Relaxed surfaces of Ta2Ru3 (Pnma)

Miller indices refer to the conventional cell with roughly a = 5.4 Å, b = 4.3 Å, c = 13.2 Å. A slab's termination, or an adsorbate's site, needn't be the most stable one. Unless it was free, the lattice is the bulk crystal's, which may come from another functional.

A (015) slab (48 Ru and 32 Ta atoms), relaxed in RPBE:
80
Lattice="5.4797 0 0 0 25.5768 0 0 0 22.0328" pbc="T T F"
Ta 3.582 1.591 7.58
Ru 2.696 4.023 7.599
Ta 1.033 11.798 7.572
Ta 4.638 14.38 7.58
Ru 0.044 16.811 7.599
Ta 1.706 24.586 7.572
Ru 1.328 6.543 7.683
Ta 2.816 9.102 7.653
Ru 1.412 19.331 7.683
Ta 5.403 21.891 7.653
Ru 0.814 1.564 7.778
Ru 4.079 6.675 7.77
Ru 0.078 9.316 7.78
Ru 3.682 11.813 7.755
Ru 1.926 14.352 7.778
Ru 4.141 19.464 7.77
Ru 2.661 22.105 7.78
Ru 4.537 24.602 7.755
Ta 5.442 4.221 7.862
Ta 2.778 17.01 7.862
Ru 2.631 0.303 9.706
Ta 2.756 5.447 9.683
Ru 0.109 13.091 9.706
Ta 5.463 18.236 9.683
Ru 4.203 2.821 9.75
Ta 0.945 8.003 9.77
Ru 1.879 10.624 9.841
Ru 4.016 15.61 9.75
Ta 1.795 20.792 9.77
Ru 0.861 23.412 9.841
Ta 4.599 10.64 9.866
Ta 3.621 23.428 9.866
Ta 5.469 0.473 9.999
Ru 1.486 3.037 9.987
Ru 3.655 8.122 9.967
Ta 2.751 13.261 9.999
Ru 1.254 15.825 9.987
Ru 4.565 20.91 9.967
Ru 5.389 5.574 10.069
Ru 2.83 18.363 10.069
Ta 2.729 1.696 12.033
Ru 0.09 9.383 11.964
Ru 3.994 11.921 12.046
Ta 0.011 14.484 12.033
Ru 2.649 22.171 11.964
Ru 4.225 24.709 12.046
Ru 1.825 6.836 12.066
Ru 0.915 19.624 12.066
Ta 0.881 4.317 12.167
Ru 3.601 4.333 12.192
Ta 1.859 17.106 12.167
Ru 4.619 17.122 12.192
Ru 5.371 1.866 12.326
Ta 4.535 6.954 12.263
Ta 2.723 9.51 12.35
Ru 1.276 12.136 12.283
Ru 2.849 14.654 12.326
Ta 3.685 19.742 12.263
Ta 0.016 22.298 12.35
Ru 1.464 24.924 12.283
Ta 0.038 10.736 14.171
Ta 2.702 23.524 14.171
Ru 3.554 0.605 14.255
Ru 1.798 3.144 14.277
Ru 5.401 5.641 14.253
Ru 1.401 8.282 14.263
Ru 4.152 8.414 14.35
Ru 4.666 13.394 14.255
Ru 0.942 15.932 14.277
Ru 2.818 18.429 14.253
Ru 1.339 21.07 14.263
Ru 4.068 21.203 14.35
Ta 2.663 5.855 14.38
Ru 2.784 10.935 14.434
Ta 0.077 18.643 14.38
Ru 5.436 23.723 14.434
Ta 0.842 0.577 14.453
Ta 4.446 3.16 14.461
Ta 1.898 13.366 14.453
Ta 3.773 15.948 14.461

A (015) slab with O added as an adsorbate (1 O, 48 Ru and 32 Ta atoms), relaxed in RPBE with the first 40 atoms held:
81
Lattice="5.4797 0 0 0 25.5768 0 0 0 22.0328" pbc="T T F"
Ta 3.582 1.591 6.33
Ru 2.696 4.023 6.349
Ta 1.033 11.798 6.322
Ta 4.638 14.38 6.33
Ru 0.044 16.811 6.349
Ta 1.706 24.586 6.322
Ru 1.328 6.543 6.433
Ta 2.816 9.102 6.403
Ru 1.412 19.331 6.433
Ta 5.403 21.891 6.403
Ru 0.814 1.564 6.528
Ru 4.079 6.675 6.52
Ru 0.078 9.316 6.53
Ru 3.682 11.813 6.505
Ru 1.926 14.352 6.528
Ru 4.141 19.464 6.52
Ru 2.661 22.105 6.53
Ru 4.537 24.602 6.505
Ta 5.442 4.221 6.612
Ta 2.778 17.01 6.612
Ta 2.756 5.447 8.433
Ta 5.463 18.236 8.433
Ru 2.631 0.303 8.456
Ru 4.203 2.821 8.5
Ta 0.945 8.003 8.52
Ru 0.109 13.091 8.456
Ru 4.016 15.61 8.5
Ta 1.795 20.792 8.52
Ru 1.879 10.624 8.591
Ta 4.599 10.64 8.616
Ru 0.861 23.412 8.591
Ta 3.621 23.428 8.616
Ta 5.469 0.473 8.749
Ru 1.486 3.037 8.737
Ru 3.655 8.122 8.717
Ta 2.751 13.261 8.749
Ru 1.254 15.825 8.737
Ru 4.565 20.91 8.717
Ru 5.389 5.574 8.819
Ru 2.83 18.363 8.819
Ru 0.099 9.385 10.716
Ru 2.635 22.175 10.712
Ta 2.721 1.704 10.781
Ru 1.824 6.837 10.812
Ru 4.016 11.912 10.796
Ta 0.037 14.489 10.79
Ru 0.912 19.654 10.831
Ru 4.203 24.728 10.797
Ta 0.88 4.321 10.918
Ru 3.601 4.338 10.942
Ta 1.867 17.115 10.938
Ta 4.537 6.955 11.013
Ru 1.294 12.123 11.027
Ru 2.888 14.644 11.039
Ru 4.635 17.124 10.971
Ta 3.686 19.729 11.003
Ru 1.447 24.935 11.027
Ru 5.364 1.872 11.076
Ta 2.731 9.508 11.096
Ta 5.476 22.318 11.083
Ta 0.058 10.743 12.921
Ta 2.673 23.546 12.917
Ru 3.543 0.621 13.008
Ru 1.788 3.151 13.03
Ru 5.404 5.651 13.004
Ru 1.41 8.286 13.015
Ru 4.701 13.417 13.006
Ru 1.055 15.823 12.992
Ru 2.542 18.552 12.995
Ru 1.294 21.189 13.018
Ta 2.669 5.859 13.127
Ru 4.17 8.421 13.099
Ru 4.033 21.187 13.068
Ta 0.833 0.588 13.204
Ta 4.438 3.168 13.212
Ru 2.808 10.907 13.192
Ta 1.985 13.361 13.176
Ta 5.461 18.696 13.214
Ru 5.39 23.754 13.173
Ta 3.808 15.985 13.28
O 4.141 17.643 14.338

A (015) slab with O added as an adsorbate (1 O, 48 Ru and 32 Ta atoms), relaxed in RPBE with the first 40 atoms held:
81
Lattice="5.4797 0 0 0 25.5768 0 0 0 22.0328" pbc="T T F"
Ta 3.582 1.591 6.33
Ru 2.696 4.023 6.349
Ta 1.033 11.798 6.322
Ta 4.638 14.38 6.33
Ru 0.044 16.811 6.349
Ta 1.706 24.586 6.322
Ru 1.328 6.543 6.433
Ta 2.816 9.102 6.403
Ru 1.412 19.331 6.433
Ta 5.403 21.891 6.403
Ru 0.814 1.564 6.528
Ru 4.079 6.675 6.52
Ru 0.078 9.316 6.53
Ru 3.682 11.813 6.505
Ru 1.926 14.352 6.528
Ru 4.141 19.464 6.52
Ru 2.661 22.105 6.53
Ru 4.537 24.602 6.505
Ta 5.442 4.221 6.612
Ta 2.778 17.01 6.612
Ta 2.756 5.447 8.433
Ta 5.463 18.236 8.433
Ru 2.631 0.303 8.456
Ru 4.203 2.821 8.5
Ta 0.945 8.003 8.52
Ru 0.109 13.091 8.456
Ru 4.016 15.61 8.5
Ta 1.795 20.792 8.52
Ru 1.879 10.624 8.591
Ta 4.599 10.64 8.616
Ru 0.861 23.412 8.591
Ta 3.621 23.428 8.616
Ta 5.469 0.473 8.749
Ru 1.486 3.037 8.737
Ru 3.655 8.122 8.717
Ta 2.751 13.261 8.749
Ru 1.254 15.825 8.737
Ru 4.565 20.91 8.717
Ru 5.389 5.574 8.819
Ru 2.83 18.363 8.819
Ru 0.109 9.378 10.708
Ru 2.648 22.169 10.714
Ta 2.73 1.697 10.783
Ru 1.831 6.837 10.813
Ru 3.991 11.924 10.792
Ta 0.033 14.494 10.79
Ru 0.918 19.628 10.815
Ru 4.224 24.712 10.798
Ta 0.888 4.319 10.916
Ru 3.606 4.334 10.94
Ta 1.883 17.092 10.927
Ru 4.631 17.119 10.921
Ta 4.541 6.955 11.012
Ru 1.297 12.12 11.013
Ta 3.693 19.735 10.998
Ru 1.464 24.926 11.029
Ru 5.373 1.868 11.075
Ta 2.736 9.512 11.102
Ru 2.85 14.635 11.117
Ta 0.013 22.299 11.098
Ta 0.117 10.742 12.915
Ru 4.813 13.312 12.938
Ta 2.701 23.526 12.919
Ru 3.558 0.609 13.006
Ru 1.801 3.14 13.027
Ru 5.42 5.638 13.003
Ru 1.436 8.263 13.025
Ru 2.808 18.454 12.986
Ru 1.339 21.092 13.011
Ta 2.683 5.854 13.127
Ru 4.187 8.409 13.092
Ru 0.805 16.022 13.069
Ta 0.056 18.605 13.112
Ru 4.058 21.214 13.095
Ta 0.843 0.58 13.2
Ta 4.449 3.163 13.209
Ru 2.829 10.942 13.19
Ru 5.436 23.73 13.184
Ta 1.976 13.391 13.306
Ta 3.714 15.958 13.306
O 2.34 15.034 14.427

A (015) slab with O added as an adsorbate (1 O, 48 Ru and 32 Ta atoms), relaxed in RPBE with the first 40 atoms held:
81
Lattice="5.4797 0 0 0 25.5768 0 0 0 22.0328" pbc="T T F"
Ta 3.582 1.591 6.33
Ru 2.696 4.023 6.349
Ta 1.033 11.798 6.322
Ta 4.638 14.38 6.33
Ru 0.044 16.811 6.349
Ta 1.706 24.586 6.322
Ru 1.328 6.543 6.433
Ta 2.816 9.102 6.403
Ru 1.412 19.331 6.433
Ta 5.403 21.891 6.403
Ru 0.814 1.564 6.528
Ru 4.079 6.675 6.52
Ru 0.078 9.316 6.53
Ru 3.682 11.813 6.505
Ru 1.926 14.352 6.528
Ru 4.141 19.464 6.52
Ru 2.661 22.105 6.53
Ru 4.537 24.602 6.505
Ta 5.442 4.221 6.612
Ta 2.778 17.01 6.612
Ta 2.756 5.447 8.433
Ta 5.463 18.236 8.433
Ru 2.631 0.303 8.456
Ru 4.203 2.821 8.5
Ta 0.945 8.003 8.52
Ru 0.109 13.091 8.456
Ru 4.016 15.61 8.5
Ta 1.795 20.792 8.52
Ru 1.879 10.624 8.591
Ta 4.599 10.64 8.616
Ru 0.861 23.412 8.591
Ta 3.621 23.428 8.616
Ta 5.469 0.473 8.749
Ru 1.486 3.037 8.737
Ru 3.655 8.122 8.717
Ta 2.751 13.261 8.749
Ru 1.254 15.825 8.737
Ru 4.565 20.91 8.717
Ru 5.389 5.574 8.819
Ru 2.83 18.363 8.819
Ru 0.098 9.385 10.713
Ru 2.642 22.173 10.718
Ta 2.718 1.699 10.782
Ru 1.826 6.839 10.815
Ru 4 11.929 10.789
Ta 0.017 14.498 10.791
Ru 0.925 19.662 10.814
Ru 4.21 24.721 10.799
Ta 0.877 4.319 10.918
Ru 3.597 4.336 10.943
Ta 1.846 17.114 10.929
Ta 4.536 6.954 11.012
Ru 1.279 12.138 11.025
Ru 2.855 14.66 11.046
Ru 4.624 17.142 10.983
Ta 3.723 19.734 10.973
Ru 1.45 24.925 11.036
Ru 5.362 1.868 11.077
Ta 2.729 9.513 11.101
Ta 0.001 22.314 11.094
Ta 0.057 10.736 12.917
Ru 2.589 18.608 12.934
Ta 2.678 23.521 12.925
Ru 3.537 0.611 13.007
Ru 1.787 3.147 13.028
Ru 5.402 5.646 13.003
Ru 1.403 8.286 13.018
Ru 4.695 13.415 12.995
Ru 1.285 21.162 13.03
Ta 2.668 5.857 13.126
Ru 4.159 8.413 13.097
Ru 1.135 15.864 13.073
Ru 4.044 21.123 13.082
Ta 0.827 0.578 13.2
Ta 4.436 3.162 13.212
Ru 2.802 10.924 13.185
Ta 1.945 13.371 13.19
Ta 0.006 18.633 13.234
Ru 5.383 23.732 13.183
Ta 3.767 15.956 13.285
O 5.08 17.027 14.361
